Relaxed surfaces of Nd2Cu2O5 (Pbam)

Miller indices refer to the conventional cell with roughly a = 5.7 Å, b = 10.2 Å, c = 3.8 Å. A slab's termination, or an adsorbate's site, needn't be the most stable one. Unless it was free, the lattice is the bulk crystal's, which may come from another functional.

A (010) slab with H added as an adsorbate (8 Cu, 1 H, 8 Nd and 20 O atoms, net moment 1 μB), relaxed in r2SCAN with the first 11 atoms held:
37
Lattice="5.6479 0 0 0 7.5428 0 0 0 25.6093" pbc="T T F"
O 5.591 5.657 6.7
O 3.826 1.885 7.279
Cu 1.695 5.657 7.454
O 1.62 0.035 7.748
Cu 1.954 1.886 7.72
O 1.619 3.737 7.748
Nd 4.812 3.875 7.873
Nd 4.813 7.439 7.874
O 3.263 5.657 8.613
O 0.52 1.885 9.322
O 0.481 5.659 9.661
Nd 1.869 3.851 10.091
Nd 1.873 7.465 10.09
O 4.343 0.034 10.455
Cu 4.547 1.885 10.459
O 4.355 3.74 10.459
Cu 4.504 5.66 10.589
O 2.73 1.884 11.524
O 2.888 5.655 11.644
Cu 1.036 1.878 12.574
Cu 0.976 5.654 12.632
O 1.195 3.794 12.725
O 1.208 7.507 12.742
Nd 3.672 0.071 12.988
Nd 3.684 3.694 12.959
O 5.067 1.879 13.597
O 5.004 5.655 13.962
O 2.16 1.868 14.6
Nd 0.688 0.023 15.167
Nd 0.697 3.741 15.153
O 3.864 3.785 15.372
Cu 3.574 5.653 15.375
O 3.889 7.515 15.415
Cu 3.741 1.886 15.66
O 1.678 5.649 15.873
O 5.541 1.896 16.603
H 5.413 1.893 17.555

A (010) slab with H added as an adsorbate (8 Cu, 1 H, 8 Nd and 20 O atoms, net moment 1 μB), relaxed in r2SCAN with the first 11 atoms held:
37
Lattice="5.6479 0 0 0 7.5428 0 0 0 25.6093" pbc="T T F"
O 5.591 5.657 6.7
O 3.826 1.885 7.279
Cu 1.695 5.657 7.454
O 1.62 0.035 7.748
Cu 1.954 1.886 7.72
O 1.619 3.737 7.748
Nd 4.812 3.875 7.873
Nd 4.813 7.439 7.874
O 3.263 5.657 8.613
O 0.52 1.885 9.322
O 0.481 5.659 9.661
Nd 1.874 3.856 10.094
Nd 1.872 7.459 10.095
O 4.341 3.735 10.447
O 4.339 0.037 10.452
Cu 4.552 1.886 10.472
Cu 4.516 5.657 10.601
O 2.708 1.888 11.529
O 2.898 5.656 11.633
Cu 1.012 1.888 12.577
Cu 0.878 5.658 12.601
O 1.197 7.505 12.748
O 1.198 3.812 12.756
Nd 3.641 0.064 12.983
Nd 3.64 3.707 12.988
O 5.032 1.886 13.579
O 4.95 5.658 13.973
O 2.111 1.889 14.626
Nd 0.653 0.021 15.175
Nd 0.653 3.75 15.179
O 3.857 3.787 15.412
Cu 3.516 5.658 15.414
O 3.85 7.529 15.409
Cu 3.693 1.885 15.678
O 1.621 5.659 15.913
O 5.511 1.882 16.616
H 5.358 1.88 17.564

A (010) slab (8 Cu, 8 Nd and 20 O atoms), relaxed in r2SCAN with the first 11 atoms held:
36
Lattice="5.6479 0 0 0 7.5428 0 0 0 25.6093" pbc="T T F"
O 5.591 5.657 6.7
O 3.826 1.885 7.279
Cu 1.695 5.657 7.454
O 1.62 0.035 7.748
Cu 1.954 1.886 7.72
O 1.619 3.737 7.748
Nd 4.812 3.875 7.873
Nd 4.813 7.439 7.874
O 3.263 5.657 8.613
O 0.52 1.885 9.322
O 0.481 5.659 9.661
Nd 1.884 3.855 10.103
Nd 1.885 7.46 10.103
O 4.362 0.029 10.41
Cu 4.56 1.886 10.448
O 4.363 3.743 10.41
Cu 4.498 5.657 10.571
O 2.784 1.887 11.46
O 2.853 5.657 11.648
Cu 1.14 1.886 12.537
O 1.274 3.8 12.698
Cu 1.077 5.658 12.66
O 1.275 7.515 12.698
Nd 3.752 0.084 13.005
Nd 3.752 3.688 13.006
O 5.158 1.885 13.447
O 5.117 5.658 13.785
O 2.377 1.887 14.493
Nd 0.825 0.104 15.234
Nd 0.825 3.667 15.235
O 4.02 3.807 15.36
Cu 3.687 5.657 15.391
O 4.016 7.507 15.36
Cu 3.942 1.886 15.655
O 1.811 5.657 15.824
O 0.046 1.885 16.408
